Relaxed structures: Pm-3m LaCd(110) on F-43m BN(110)

4 cells of LaCd(110) on 9 of BN(110), with [001] along [1-1-4]; the film is strained by −1.9% and −1.9% in the plane and +2.1% along its normal. The learned potential PET-MAD placed the film on the substrate, for up to three pairs of terminations. DFT then relaxed up to 6 Å on each side of the interface, with the rest of the substrate held and the rest of the film rigid, and the same atoms of each slab alone.

The strained slab of Pm-3m LaCd(110) alone (20 Cd and 20 La atoms), relaxed in r2SCAN+rVV10:
40
Lattice="2.5531 7.2211 0 -10.2122 3.6106 0 0 0 25.6" pbc="T T F"
La -2.973 2.733 7.123
La -6.803 8.149 7.123
Cd 0.152 3.92 7.31
Cd -5.118 5.262 7.311
Cd 1.264 7.067 7.312
Cd -3.678 9.336 7.31
La -8.397 4.651 7.478
La -2.014 6.456 7.479
La -0.42 1.83 9.92
La -4.249 7.246 9.92
Cd -3.745 1.334 9.956
Cd -2.694 4.306 9.956
Cd -7.575 6.75 9.956
Cd -6.524 9.722 9.956
La -6.009 3.806 10.072
La 0.374 5.611 10.073
La -3.165 2.801 12.816
Cd 0.027 3.704 12.816
La -8.271 4.606 12.816
Cd -5.08 5.509 12.816
La -1.888 6.412 12.816
Cd 1.303 7.314 12.816
La -6.994 8.217 12.816
Cd -3.803 9.119 12.816
La -0.612 1.89 15.516
La -5.718 3.696 15.516
La 0.665 5.501 15.516
La -4.442 7.306 15.516
Cd -2.522 4.608 15.803
Cd -7.628 6.413 15.803
Cd -1.246 8.218 15.803
Cd -6.352 10.024 15.803
Cd 0.034 3.701 18.221
Cd -5.072 5.506 18.221
Cd 1.311 7.312 18.221
Cd -3.795 9.117 18.221
La -3.157 2.799 18.499
La -8.263 4.605 18.499
La -1.881 6.41 18.499
La -6.987 8.215 18.499
